Relaxed point defects in TiSn7O16 (Immm)

Each is one defect in a periodic cell, named by the atoms that it adds and removes. Nearby atoms may have rearranged, and its site needn't be the most stable one. Unless it was free, the lattice is the bulk crystal's, which may come from another functional.

W in place of one Sn atom (O64Sn27Ti4W, charge +1, atomic moments summing to 1 μB), loosely relaxed in r2SCAN:
96
Lattice="-6.7002 6.7077 0 6.7002 6.7077 0 0 0 -12.6912" pbc="T T T"
O 0.017 1.283 -11.191
O 3.352 4.617 -11.157
O 0.017 5.422 -11.191
O -0.013 7.991 -11.191
O -3.348 8.796 -11.157
O -0.013 12.13 -11.192
Sn -0.004 3.352 -11.107
O -3.348 4.653 -11.098
Sn -3.348 6.701 -11.129
Sn 3.352 6.712 -11.129
O 3.352 8.76 -11.098
Sn 0.008 10.06 -11.107
Sn -6.698 6.706 -9.553
Sn 0.003 6.706 -9.553
Sn -3.347 3.352 -9.485
O -1.3 3.353 -9.52
O 1.309 3.353 -9.529
O -4.646 6.734 -9.533
O -2.049 6.734 -9.533
O 2.054 6.679 -9.533
O 4.652 6.68 -9.533
Sn -3.347 10.06 -9.469
O -1.304 10.06 -9.529
O 1.305 10.06 -9.521
O -0.003 1.303 -7.951
O -0.004 5.401 -7.951
O 0.008 8.011 -7.951
O 0.008 12.109 -7.951
Sn -0.001 3.352 -7.914
O -3.348 4.633 -7.861
O 3.353 4.633 -7.854
Sn -3.347 6.703 -7.922
Sn 3.353 6.709 -7.923
O -3.348 8.779 -7.854
O 3.352 8.78 -7.861
Sn 0.007 10.06 -7.915
Ti -3.348 3.352 -6.348
O -1.351 3.352 -6.347
O 1.351 3.352 -6.347
Sn -6.697 6.706 -6.347
O -4.659 6.708 -6.347
O -2.035 6.709 -6.347
Sn 0.003 6.706 -6.347
O 2.041 6.704 -6.347
O 4.665 6.704 -6.347
Ti -3.347 10.06 -6.347
O -1.345 10.06 -6.347
O 1.355 10.06 -6.347
Sn -0.001 3.352 -4.78
O -3.348 4.633 -4.833
O 3.353 4.633 -4.841
Sn -3.347 6.703 -4.771
Sn 3.353 6.709 -4.771
O -3.348 8.779 -4.84
O 3.352 8.78 -4.833
Sn 0.006 10.06 -4.779
O -0.003 1.303 -4.743
O -0.004 5.401 -4.743
O 0.008 8.011 -4.743
O 0.008 12.109 -4.743
Sn -3.348 3.352 -3.209
O -1.3 3.353 -3.174
O 1.309 3.353 -3.165
O -4.646 6.734 -3.162
O -2.049 6.734 -3.161
O 2.053 6.679 -3.162
O 4.651 6.679 -3.161
Sn -3.347 10.06 -3.226
O -1.305 10.06 -3.165
O 1.305 10.06 -3.173
Sn -6.698 6.706 -3.142
Sn 0.002 6.706 -3.142
Sn -0.004 3.352 -1.587
O -3.348 4.653 -1.596
Sn -3.348 6.701 -1.565
Sn 3.352 6.712 -1.565
O 3.352 8.76 -1.596
Sn 0.008 10.06 -1.588
O 0.017 1.283 -1.504
O 3.352 4.617 -1.537
O 0.017 5.422 -1.503
O -0.013 7.991 -1.503
O -3.349 8.796 -1.537
O -0.013 12.13 -1.503
Sn -3.348 3.353 -0.002
O -1.283 3.353 -0.002
O 1.404 3.353 -0.001
Ti -6.699 6.706 -0.002
O -4.697 6.702 -0.002
O -1.998 6.702 -0.002
Ti 0.001 6.707 -0.002
O 2.003 6.712 -0.002
O 4.702 6.712 -0.002
W -3.349 10.061 -0.001
O -1.4 10.06 -0.002
O 1.287 10.061 -0.002

W in place of one Sn atom (O128Sn55Ti8W, charge +2), relaxed in r2SCAN:
192
Lattice="0 -13.4153 0 0 -6.7077 -12.6912 13.4004 -6.7077 0" pbc="T T T"
O 12.105 -23.534 -12.678
O 1.947 -20.122 -12.66
O 1.296 -16.827 -12.677
O 12.105 -16.712 -12.676
O 11.453 -13.414 -12.66
O 1.296 -10.004 -12.677
O 6.686 -21.399 -11.185
O 6.686 -18.847 -11.184
O 0 -14.677 -11.194
O 6.715 -14.692 -11.185
O 0 -12.155 -11.192
O 6.715 -12.139 -11.185
O 10.065 -22.178 -11.099
Sn 3.361 -20.123 -11.133
Sn 10.053 -20.124 -11.126
O 3.321 -18.088 -11.084
O 10.064 -18.07 -11.1
Sn 6.7 -16.769 -11.118
Sn -0.001 -16.704 -11.103
O 3.336 -15.469 -11.1
O 10.08 -15.451 -11.084
Sn 3.348 -13.415 -11.126
Sn 10.04 -13.416 -11.133
O 3.336 -11.361 -11.099
O 10.08 -11.381 -11.084
Sn 0.001 -10.129 -11.102
Sn 6.7 -10.062 -11.118
O 3.32 -8.742 -11.084
O 0 -18.858 -10.982
O 0 -7.979 -10.971
Sn 6.698 -20.123 -9.554
Sn 0 -13.417 -9.552
Sn 6.703 -13.416 -9.554
W 0.001 -6.709 -9.615
O 12.098 -23.464 -9.52
O 4.62 -20.123 -9.522
O 8.749 -20.124 -9.525
O 11.356 -20.124 -9.525
O 1.303 -16.756 -9.521
Sn 3.356 -16.761 -9.487
O 5.397 -16.769 -9.523
O 8.004 -16.77 -9.522
Sn 10.045 -16.778 -9.487
O 12.098 -16.786 -9.521
O 2.045 -13.416 -9.525
O 4.652 -13.415 -9.525
O 8.78 -13.417 -9.522
O 11.45 -13.415 -9.526
O 1.303 -10.076 -9.52
Sn 3.356 -10.069 -9.486
O 5.397 -10.062 -9.523
O 8.004 -10.061 -9.522
Sn 10.045 -10.055 -9.486
O 1.95 -6.706 -9.526
O 0 -7.958 -8.077
O 0 -5.458 -8.075
O 6.685 -18.82 -7.95
O 0 -14.72 -7.955
O 0.001 -12.112 -7.955
O 6.715 -12.113 -7.95
O 10.055 -22.203 -7.853
Sn 10.051 -20.124 -7.928
O 3.33 -18.06 -7.871
O 10.055 -18.045 -7.853
Sn 0.001 -16.758 -7.926
Sn 6.7 -16.769 -7.918
O 3.345 -15.494 -7.854
O 10.071 -15.478 -7.871
O 6.715 -14.718 -7.95
Sn 3.349 -13.414 -7.928
Sn 10.039 -13.417 -7.915
O 10.071 -11.355 -7.871
O 3.346 -11.335 -7.853
Sn -0.001 -10.074 -7.926
Sn 6.7 -10.062 -7.918
O 3.329 -8.768 -7.872
O 6.686 -8.011 -7.95
Sn 3.362 -6.706 -7.915
O 8.739 -20.124 -6.352
O 11.365 -20.123 -6.352
O 1.339 -16.807 -6.368
O 5.346 -16.774 -6.351
O 8.054 -16.765 -6.351
O 12.061 -16.732 -6.368
Sn 0 -13.416 -6.366
O 2.035 -13.416 -6.353
O 4.661 -13.415 -6.353
O 11.384 -13.416 -6.374
O 5.346 -10.056 -6.351
O 8.054 -10.067 -6.351
O 12.061 -10.1 -6.369
O 1.339 -10.024 -6.369
Sn 0 -6.708 -6.356
O 2.017 -6.708 -6.375
Ti 3.355 -16.772 -6.349
Ti 10.046 -16.767 -6.349
Sn 6.701 -13.416 -6.347
O 8.748 -13.416 -6.339
Ti 3.355 -10.056 -6.349
Ti 10.046 -10.067 -6.349
O 4.653 -6.707 -6.339
Sn 6.7 -6.707 -6.347
Sn 10.052 -20.124 -4.779
O 10.068 -18.045 -4.844
Sn 6.7 -16.769 -4.778
O 3.333 -15.493 -4.845
O 10.066 -15.486 -4.841
O 0 -14.729 -4.773
Sn 3.348 -13.415 -4.779
Sn 10.058 -13.416 -4.765
O 0 -12.102 -4.772
O 3.333 -11.336 -4.846
O 10.066 -11.346 -4.841
Sn 0.001 -10.055 -4.787
Sn 6.7 -10.061 -4.779
O 3.335 -8.777 -4.841
O 10.068 -8.787 -4.845
O 0 -8.009 -4.766
Sn 3.342 -6.707 -4.766
O 0 -5.406 -4.766
O 3.335 -4.637 -4.841
Sn 0 -3.36 -4.787
O 6.701 -18.818 -4.75
O 6.7 -14.72 -4.749
O 6.699 -12.11 -4.75
O 6.701 -8.013 -4.75
O 11.369 -20.123 -3.171
Sn 3.347 -16.768 -3.208
O 5.393 -16.768 -3.174
O 8.008 -16.77 -3.174
Sn 10.054 -16.77 -3.208
O 12.106 -16.778 -3.173
Sn 0 -13.417 -3.201
O 2.031 -13.415 -3.172
O 4.643 -13.414 -3.179
O 8.752 -13.415 -3.17
O 11.361 -13.415 -3.173
O 1.295 -10.07 -3.174
Sn 3.348 -10.062 -3.209
O 5.393 -10.062 -3.175
O 8.008 -10.06 -3.175
Sn 10.054 -10.061 -3.208
O 12.106 -10.051 -3.173
Sn 0 -6.706 -3.153
O 2.04 -6.707 -3.174
O 4.648 -6.707 -3.17
O 8.757 -6.708 -3.179
O 1.294 -3.343 -3.173
Sn 6.699 -13.415 -3.143
Sn 6.701 -6.708 -3.143
O 10.076 -18.083 -1.595
Sn 6.7 -16.769 -1.579
O 3.324 -15.455 -1.595
O 10.073 -15.47 -1.596
Sn 3.347 -13.415 -1.578
Sn 10.052 -13.415 -1.568
O 3.324 -11.374 -1.596
O 10.073 -11.361 -1.595
Sn 6.701 -10.061 -1.579
Sn 0.001 -10.036 -1.58
O 3.328 -8.762 -1.596
O 10.077 -8.748 -1.595
Sn 3.349 -6.707 -1.568
Sn 10.053 -6.708 -1.578
O 3.328 -4.652 -1.595
Sn -0.001 -3.374 -1.579
O 6.695 -14.694 -1.51
O 0 -12.144 -1.516
O 6.695 -12.137 -1.51
O 0.001 -7.985 -1.513
O 6.706 -7.986 -1.51
O 0 -5.428 -1.513
O 6.705 -5.429 -1.509
O 0 -1.268 -1.513
Ti -0.001 -13.408 -0.14
O 8.016 -16.773 -0.001
Sn 10.052 -16.776 0
O 4.679 -13.415 -0.01
Ti 6.705 -13.415 -0.006
O 8.701 -13.416 -0.001
O 11.406 -13.415 -0.004
Sn 3.349 -10.068 -0.001
O 5.385 -10.065 -0.001
O 8.016 -10.058 -0.001
Sn 10.052 -10.056 0
Ti 0 -6.707 -0.019
O 1.995 -6.707 -0.004
O 4.699 -6.707 -0.001
Ti 6.695 -6.708 -0.006
O 8.722 -6.708 -0.009
O 5.384 -3.35 -0.001
Sn 3.349 -3.347 0

Au in place of one Sn atom (AuO64Sn27Ti4, charge -1), loosely relaxed in r2SCAN:
96
Lattice="-6.7002 6.7077 0 6.7002 6.7077 0 0 0 -12.6912" pbc="T T T"
Ti 0 0.103 -12.67
O -1.307 10.096 -12.67
O 1.307 10.096 -12.67
O 0.001 1.48 -11.573
Sn 0 3.439 -11.151
O 0 5.477 -11.173
O -0.001 8.018 -11.178
O 0 12.203 -11.164
O -3.357 4.669 -11.079
O 3.356 4.669 -11.079
Sn -3.372 6.72 -11.127
Sn 3.372 6.72 -11.127
O -3.362 8.771 -11.106
O 3.362 8.771 -11.106
Sn 0 10.119 -11.084
Sn 0 6.721 -9.551
Au -0.001 0.011 -9.539
O -1.298 3.345 -9.542
O 1.298 3.344 -9.542
O -4.673 6.72 -9.523
O -2.071 6.711 -9.516
O 2.07 6.712 -9.517
O 4.672 6.717 -9.523
O -1.303 10.036 -9.499
O 1.303 10.032 -9.5
Sn -3.35 10.058 -9.486
Sn 3.35 10.058 -9.486
O 0.001 5.374 -7.966
O -0.002 1.237 -7.927
Sn 0 3.304 -7.939
Sn -3.382 6.689 -7.917
Sn 3.381 6.689 -7.918
O -0.001 7.975 -7.936
O -3.36 8.77 -7.864
O 3.362 8.77 -7.864
Sn 0.001 10 -7.877
O -3.365 4.617 -7.846
O 3.363 4.617 -7.846
O 0.01 11.926 -7.653
O -1.344 3.32 -6.365
O 1.344 3.319 -6.365
O -2.039 6.693 -6.354
O 2.039 6.694 -6.354
O -4.653 6.722 -6.324
Sn 0 6.659 -6.349
O 4.654 6.717 -6.325
O -1.376 9.927 -6.294
O 1.377 9.923 -6.293
Ti -3.333 10.021 -6.341
Ti 3.332 10.02 -6.341
Sn 0 13.353 -6.315
Sn 0 3.319 -4.794
O -3.35 4.619 -4.844
O 3.349 4.619 -4.844
O 0 5.373 -4.75
Sn -3.34 6.692 -4.768
Sn 3.341 6.692 -4.768
O -3.375 8.768 -4.819
O 3.378 8.767 -4.819
Sn 0 10.02 -4.755
O -0.001 1.276 -4.746
O -0.001 7.971 -4.747
O 0.001 12.064 -4.697
Sn -3.347 3.35 -3.206
O -1.302 3.372 -3.19
O 1.302 3.372 -3.19
Sn 3.347 3.35 -3.206
O -4.64 6.708 -3.18
O -2.042 6.708 -3.17
O 2.043 6.708 -3.17
O 4.641 6.708 -3.18
O -1.307 10.02 -3.161
O 1.307 10.02 -3.161
Sn 0 6.698 -3.142
Sn 0 13.401 -3.135
O 0 1.312 -1.578
Sn 0 3.375 -1.591
O -3.373 4.667 -1.617
O 3.374 4.667 -1.617
Sn -3.353 6.715 -1.573
Sn 3.353 6.715 -1.573
O -3.356 8.767 -1.589
O 3.356 8.767 -1.589
Sn 0 10.106 -1.565
O 0 5.459 -1.517
O 0 8.015 -1.506
O -0.001 12.144 -1.537
Sn -3.355 3.382 -0.003
Sn 3.354 3.382 -0.003
O -1.33 3.493 -0.04
O 1.33 3.494 -0.04
O -4.682 6.696 -0.014
O -1.999 6.726 0
O 1.999 6.726 0
O 4.682 6.697 -0.014
Ti 0 6.769 -0.014

Au in place of one Sn atom (AuO64Sn27Ti4, charge -3), loosely relaxed in r2SCAN:
96
Lattice="-6.7002 6.7077 0 6.7002 6.7077 0 0 0 -12.6912" pbc="T T T"
Ti -0.005 0.006 -12.687
Ti -0.002 6.714 -12.687
O -0.06 1.303 -11.223
O 0.045 5.422 -11.213
O 0.045 8.007 -11.215
O -0.06 12.126 -11.222
Sn -0.003 3.363 -11.117
O -3.351 4.636 -11.099
O 3.347 4.673 -11.117
Sn -3.358 6.714 -11.113
Sn 3.339 6.714 -11.134
O -3.35 8.791 -11.101
O 3.348 8.754 -11.118
Sn -0.003 10.067 -11.118
O -4.767 6.714 -9.726
O -1.963 6.714 -9.699
Sn -0.006 6.718 -9.556
O 2.037 6.713 -9.551
O 4.65 6.713 -9.554
Sn 6.686 6.718 -9.565
O -1.298 3.357 -9.524
O 1.294 3.361 -9.526
Sn 3.349 3.399 -9.49
Sn 3.348 10.025 -9.491
O -1.297 10.07 -9.525
O 1.294 10.065 -9.526
O -0.03 1.316 -7.947
Sn 0 3.364 -7.903
O 3.35 4.709 -7.906
O 0.029 5.409 -7.942
Au -3.369 6.714 -7.95
Sn 3.346 6.714 -7.924
O 0.029 8.024 -7.942
O 3.35 8.718 -7.904
Sn 0 10.071 -7.902
O -0.03 12.118 -7.947
O -3.347 4.453 -7.824
O -3.346 8.974 -7.823
Ti -3.346 3.413 -6.355
Ti -3.346 10.018 -6.358
Sn 0 0.011 -6.332
O -1.334 3.357 -6.329
O 1.339 3.364 -6.332
Sn 0.007 6.719 -6.324
O 2.037 6.714 -6.332
O 4.667 6.714 -6.337
O -1.333 10.074 -6.329
O 1.339 10.067 -6.332
O -4.751 6.713 -6.159
O -1.935 6.712 -6.152
Sn 0.005 3.365 -4.768
O -3.349 4.625 -4.791
O 3.351 4.679 -4.798
Sn -3.339 6.714 -4.778
Sn 3.356 6.716 -4.757
O -3.348 8.803 -4.793
O 3.351 8.751 -4.798
Sn 0.005 10.072 -4.768
O -0.065 1.328 -4.713
O 0.077 5.397 -4.707
O 0.076 8.038 -4.708
O -0.065 12.107 -4.713
O 1.306 3.343 -3.159
O -1.302 3.372 -3.162
Sn 3.353 3.386 -3.216
O -4.651 6.713 -3.152
Sn 3.352 10.041 -3.214
O -1.301 10.057 -3.162
O 1.306 10.085 -3.158
Sn 0.005 0.011 -3.14
O -2.042 6.713 -3.146
Sn 0.003 6.719 -3.139
O 2.052 6.715 -3.144
O 4.658 6.715 -3.144
Sn -0.001 3.362 -1.583
O -3.35 4.658 -1.603
O 3.351 4.662 -1.587
Sn -3.349 6.715 -1.577
Sn 3.352 6.715 -1.574
O -3.35 8.771 -1.604
O 3.351 8.766 -1.586
Sn -0.001 10.07 -1.582
O -0.01 1.295 -1.523
O 0.009 5.428 -1.523
O 0.009 8.003 -1.521
O -0.01 12.136 -1.525
O 1.309 3.349 -0.006
Sn -3.351 3.373 -0.005
O -1.313 3.374 -0.008
O -4.7 6.712 -0.026
O -2.006 6.712 -0.018
O 2.007 6.713 -0.016
O 4.685 6.713 -0.012
Sn -3.351 10.057 -0.006
O -1.313 10.055 -0.008
O 1.31 10.079 -0.007

Au in place of one Sn atom (AuO64Sn27Ti4, charge -2, atomic moments summing to 1 μB), loosely relaxed in r2SCAN:
96
Lattice="-6.7002 6.7077 0 6.7002 6.7077 0 0 0 -12.6912" pbc="T T T"
Ti 0.001 0 -12.682
Ti 0 6.707 -12.682
O -0.022 1.285 -11.208
O 0.021 5.422 -11.206
O 0.02 7.992 -11.205
O -0.021 12.13 -11.208
Sn 0.001 3.354 -11.113
O -3.35 4.637 -11.093
O 3.35 4.668 -11.12
Sn -3.351 6.708 -11.118
Sn 3.349 6.707 -11.126
O 3.351 8.746 -11.12
O -3.348 8.779 -11.092
Sn 0 10.061 -11.114
Sn -6.696 6.708 -9.552
O -4.706 6.706 -9.635
O -1.997 6.705 -9.629
Sn -0.005 6.707 -9.552
O -1.296 3.343 -9.526
O 1.297 3.364 -9.527
Sn 3.35 3.408 -9.491
O 2.038 6.707 -9.548
O 4.663 6.707 -9.549
O 1.297 10.05 -9.527
Sn 3.351 10.006 -9.492
O -1.296 10.072 -9.526
Au -3.348 6.708 -7.952
O -0.013 1.306 -7.945
Sn 0.002 3.353 -7.906
O 3.352 4.712 -7.898
O 0.014 5.401 -7.945
Sn 3.353 6.708 -7.918
O 0.013 8.014 -7.945
O 3.352 8.704 -7.898
Sn 0.001 10.062 -7.905
O -0.013 12.109 -7.945
O -3.351 4.417 -7.819
O -3.35 8.998 -7.819
Ti -3.348 3.382 -6.352
Ti -3.348 10.032 -6.352
O -1.333 3.341 -6.328
O 1.336 3.369 -6.329
Sn -6.688 6.708 -6.337
O -4.697 6.709 -6.261
O -1.991 6.709 -6.254
Sn -0.002 6.707 -6.336
O 2.03 6.708 -6.33
O 4.678 6.707 -6.329
O 1.337 10.046 -6.329
O -1.334 10.075 -6.327
Sn 0.004 3.353 -4.767
O -3.35 4.62 -4.802
O 3.351 4.67 -4.793
Sn -3.348 6.708 -4.778
Sn 3.353 6.707 -4.762
O 3.351 8.745 -4.793
O -3.349 8.796 -4.801
Sn 0.003 10.062 -4.768
O -0.016 1.309 -4.72
O 0.026 5.397 -4.719
O 0.026 8.018 -4.718
O -0.015 12.105 -4.721
O -1.299 3.355 -3.158
O 1.302 3.351 -3.156
Sn 3.351 3.379 -3.209
O -4.651 6.707 -3.159
O -2.043 6.707 -3.159
Sn 3.352 10.037 -3.21
O -1.299 10.06 -3.158
O 1.302 10.063 -3.156
Sn -6.695 6.707 -3.135
Sn 0.002 6.707 -3.133
O 2.047 6.708 -3.145
O 4.66 6.707 -3.146
Sn 0.001 3.353 -1.574
O -3.349 4.655 -1.603
O 3.352 4.657 -1.583
Sn -3.348 6.708 -1.576
Sn 3.353 6.707 -1.566
O -3.348 8.76 -1.604
O 3.352 8.758 -1.584
Sn 0 10.062 -1.574
O 0.001 1.28 -1.506
O 0 5.426 -1.505
O 0 7.989 -1.505
O 0.002 12.134 -1.505
O 1.312 3.349 -0.001
Sn -3.349 3.368 -0.002
O -1.31 3.358 -0.002
O -4.698 6.708 -0.014
O -2.002 6.707 -0.012
O 2.003 6.708 -0.007
O 4.698 6.707 -0.005
Sn -3.349 10.046 -0.003
O -1.31 10.057 -0.002
O 1.312 10.064 -0.001

Au in place of one Sn atom (AuO64Sn27Ti4, atomic moments summing to 0.9 μB), relaxed in r2SCAN:
96
Lattice="-6.7002 6.7077 0 6.7002 6.7077 0 0 0 -12.6912" pbc="T T T"
Ti 0 0.062 -12.678
O -1.306 10.096 -12.675
O 1.306 10.095 -12.675
O -0.001 1.361 -11.344
O 0 5.453 -11.176
O 0 7.998 -11.177
O 0 12.177 -11.157
Sn 0 3.403 -11.131
O -3.35 4.663 -11.085
O 3.349 4.663 -11.085
Sn -3.364 6.713 -11.132
Sn 3.364 6.713 -11.132
O -3.354 8.762 -11.1
O 3.355 8.762 -11.1
Sn 0 10.076 -11.095
Sn 0 6.71 -9.552
O -1.299 3.345 -9.529
O 1.299 3.344 -9.529
O -4.679 6.71 -9.523
O -2.074 6.709 -9.517
O 2.075 6.71 -9.517
O 4.679 6.709 -9.523
O -1.303 10.049 -9.509
O 1.304 10.048 -9.51
Sn -3.351 10.058 -9.486
Sn 3.351 10.058 -9.486
Au 0 13.41 -9.541
O 0 5.387 -7.959
O -0.001 1.25 -7.95
Sn 0 3.331 -7.932
O -3.356 4.624 -7.852
O 3.355 4.624 -7.852
Sn -3.37 6.696 -7.914
Sn 3.37 6.696 -7.914
O 0 7.988 -7.943
O -3.353 8.774 -7.859
O 3.353 8.774 -7.859
Sn 0 10.025 -7.906
O 0.003 12.037 -7.827
O -1.343 3.319 -6.362
O 1.343 3.319 -6.362
O -2.039 6.699 -6.351
O 2.039 6.7 -6.351
O -4.661 6.711 -6.332
Sn 0 6.678 -6.349
O 4.661 6.709 -6.332
Ti -3.342 10.041 -6.344
O -1.353 10.018 -6.331
O 1.354 10.017 -6.331
Ti 3.343 10.041 -6.344
Sn 0 13.38 -6.32
Sn 0 3.336 -4.785
O -3.343 4.624 -4.843
O 3.342 4.624 -4.843
Sn -3.342 6.699 -4.768
Sn 3.342 6.699 -4.768
O 0 7.991 -4.753
O -3.352 8.776 -4.833
O 3.353 8.776 -4.833
Sn 0 10.038 -4.765
O 0 1.289 -4.745
O 0 5.386 -4.749
O 0.001 12.086 -4.724
Sn -3.349 3.351 -3.205
O -1.303 3.357 -3.182
O 1.303 3.357 -3.182
O -4.646 6.711 -3.177
O -2.043 6.709 -3.171
O 2.043 6.709 -3.171
O 4.647 6.71 -3.177
O -1.305 10.046 -3.168
O 1.305 10.046 -3.168
Sn -3.351 10.059 -3.205
Sn 0 6.707 -3.144
Sn 0 13.408 -3.134
Sn 0 3.369 -1.586
O -3.356 4.662 -1.607
O 3.356 4.662 -1.607
Sn -3.351 6.711 -1.572
Sn 3.351 6.711 -1.573
O -3.348 8.762 -1.592
O 3.349 8.762 -1.592
Sn 0 10.093 -1.571
O 0 1.296 -1.528
O 0 5.445 -1.514
O 0 8.006 -1.505
O 0 12.147 -1.52
Sn -3.352 3.368 -0.002
O -1.317 3.405 -0.016
O 1.317 3.405 -0.016
Sn 3.352 3.368 -0.002
O -4.695 6.702 -0.009
O -2 6.717 -0.002
Ti 0 6.741 -0.016
O 2 6.717 -0.002
O 4.695 6.702 -0.009

Au in place of one Sn atom (AuO64Sn27Ti4, charge +1), loosely relaxed in r2SCAN:
96
Lattice="-6.7002 6.7077 0 6.7002 6.7077 0 0 0 -12.6912" pbc="T T T"
O 0.007 1.273 -11.184
O 0.001 5.42 -11.187
O 0.004 7.981 -11.184
O 0 12.126 -11.187
Sn 0.01 3.346 -11.102
O -3.346 4.645 -11.098
O 3.364 4.618 -11.129
Sn -3.346 6.685 -11.131
Sn 3.356 6.715 -11.132
O -3.357 8.784 -11.131
O 3.352 8.756 -11.097
Sn -0.004 10.054 -11.1
Sn 0.005 6.698 -9.551
Sn 0.004 13.405 -9.552
O -1.299 3.347 -9.52
O 1.313 3.352 -9.517
O -4.642 6.736 -9.533
O -2.05 6.74 -9.534
O 2.059 6.661 -9.536
O 4.651 6.664 -9.534
Sn -3.347 10.057 -9.466
O -1.306 10.051 -9.516
O 1.305 10.057 -9.518
Sn 3.353 10.053 -9.483
O -0.007 1.295 -7.95
Sn -0.002 3.345 -7.912
O -3.346 4.628 -7.859
O 3.355 4.626 -7.853
O -0.011 5.395 -7.948
Sn -3.346 6.699 -7.921
Sn 3.354 6.7 -7.922
O 0.018 8.003 -7.95
O -3.349 8.775 -7.856
O 3.352 8.772 -7.861
Sn 0.009 10.052 -7.91
O 0.015 12.102 -7.949
O -1.352 3.344 -6.346
O 1.351 3.346 -6.346
O -4.658 6.707 -6.346
O -2.033 6.71 -6.346
Sn 0.005 6.7 -6.346
O 2.043 6.694 -6.346
O 4.666 6.697 -6.346
Ti -3.348 10.052 -6.346
O -1.345 10.05 -6.346
O 1.359 10.054 -6.346
Ti 3.352 10.056 -6.346
Sn 0.004 13.407 -6.345
Sn -0.002 3.345 -4.779
O -3.345 4.628 -4.832
O 3.355 4.626 -4.838
Sn -3.345 6.699 -4.77
Sn 3.355 6.7 -4.769
O -3.349 8.775 -4.836
O 3.353 8.772 -4.831
Sn 0.009 10.052 -4.781
O -0.007 1.296 -4.741
O -0.011 5.395 -4.743
O 0.018 8.003 -4.742
O 0.015 12.102 -4.743
O -1.298 3.347 -3.172
O 1.313 3.352 -3.175
O -4.641 6.735 -3.159
O -2.05 6.739 -3.157
O 2.059 6.661 -3.156
O 4.651 6.664 -3.157
Sn -3.347 10.057 -3.225
O -1.306 10.051 -3.175
O 1.305 10.057 -3.174
Sn 3.353 10.054 -3.208
Sn 0.005 6.697 -3.14
Sn 0.004 13.405 -3.14
Sn 0.011 3.346 -1.589
O -3.347 4.645 -1.593
O 3.362 4.618 -1.562
Sn -3.346 6.685 -1.561
Sn 3.355 6.715 -1.559
O -3.36 8.785 -1.56
O 3.352 8.757 -1.594
Sn -0.002 10.054 -1.592
O 0.008 1.273 -1.507
O 0.002 5.419 -1.505
O 0.004 7.981 -1.507
O 0 12.126 -1.504
O -1.275 3.345 0
O 1.362 3.356 0
Au 3.351 3.354 0.001
O -4.694 6.7 0
O -2 6.708 0
Ti 0.005 6.701 0
O 2.007 6.698 0
O 4.702 6.703 0
O -1.356 10.043 -0.001
O 1.279 10.054 0
Sn 3.353 10.054 0
Ti 0.005 13.408 0

Mo in place of one Sn atom (MoO64Sn27Ti4, charge +2), loosely relaxed in r2SCAN:
96
Lattice="-6.7002 6.7077 0 6.7002 6.7077 0 0 0 -12.6912" pbc="T T T"
O -1.3 3.303 -12.671
O 1.299 3.303 -12.671
Sn 3.35 3.352 -12.682
O -4.75 6.709 -12.66
O 4.751 6.709 -12.66
O -1.3 10.109 -12.67
O 1.299 10.11 -12.67
Sn 3.349 10.06 -12.682
O 0 5.455 -11.182
O 0 7.953 -11.18
Sn 0 3.426 -11.099
O -3.368 4.665 -11.084
O 3.367 4.664 -11.084
Sn -3.336 6.707 -11.129
Sn 3.339 6.707 -11.127
O -3.366 8.749 -11.084
O 3.365 8.749 -11.084
Sn 0 9.98 -11.099
O -0.001 1.264 -10.972
O -0.001 12.14 -10.956
Mo -6.697 6.705 -9.63
O -1.303 3.38 -9.519
O 1.303 3.378 -9.519
Sn 3.349 3.352 -9.479
O -4.741 6.708 -9.526
O -2.073 6.706 -9.518
Sn 0.001 6.702 -9.535
O 2.074 6.706 -9.518
O 4.74 6.707 -9.525
O -1.303 10.03 -9.519
O 1.302 10.032 -9.519
Sn 3.35 10.06 -9.479
O -0.001 1.25 -8.077
O -0.001 12.163 -8.08
Sn 0 3.362 -7.923
O -3.37 4.639 -7.863
O 3.37 4.638 -7.862
O 0 5.406 -7.942
Sn -3.338 6.707 -7.91
Sn 3.342 6.707 -7.912
O 0 8.001 -7.943
O -3.37 8.774 -7.862
O 3.37 8.775 -7.862
Sn 0 10.045 -7.922
Sn 0.001 0 -6.375
O -1.344 3.328 -6.362
O 1.344 3.327 -6.363
O -4.679 6.706 -6.368
O 4.681 6.706 -6.367
O -1.344 10.084 -6.363
O 1.343 10.085 -6.363
Ti -3.349 3.353 -6.34
Ti 3.349 3.352 -6.341
O -2.04 6.706 -6.339
Sn 0.002 6.704 -6.34
O 2.043 6.706 -6.341
O 0 1.307 -4.782
Sn 0 3.356 -4.78
O -3.347 4.63 -4.839
O 3.346 4.63 -4.839
Sn -3.351 6.707 -4.771
Sn 3.352 6.707 -4.77
O -3.347 8.783 -4.839
O 3.346 8.783 -4.839
Sn 0 10.056 -4.78
O 0 12.106 -4.785
O 0.001 5.398 -4.747
O 0 8.014 -4.748
O -1.3 3.337 -3.165
O 1.299 3.337 -3.165
Sn 3.35 3.353 -3.2
O -4.664 6.707 -3.17
O -2.051 6.707 -3.17
Sn 0 6.709 -3.152
O 2.05 6.707 -3.17
O 4.665 6.706 -3.17
O -1.3 10.079 -3.166
O 1.299 10.079 -3.165
Sn 3.349 10.06 -3.2
Sn 0 13.411 -3.204
Sn 0 3.379 -1.574
O -3.351 4.659 -1.584
O 3.352 4.66 -1.584
Sn -3.353 6.707 -1.573
Sn 3.352 6.707 -1.574
O -3.35 8.754 -1.585
O 3.351 8.754 -1.584
Sn 0 10.042 -1.574
O 0 1.272 -1.522
O 0 5.433 -1.504
O 0 7.984 -1.503
O 0 12.148 -1.515
Ti -0.001 0.013 -0.152
O -2.012 6.707 -0.005
Ti 0.001 6.708 -0.023
O 2.014 6.707 -0.004
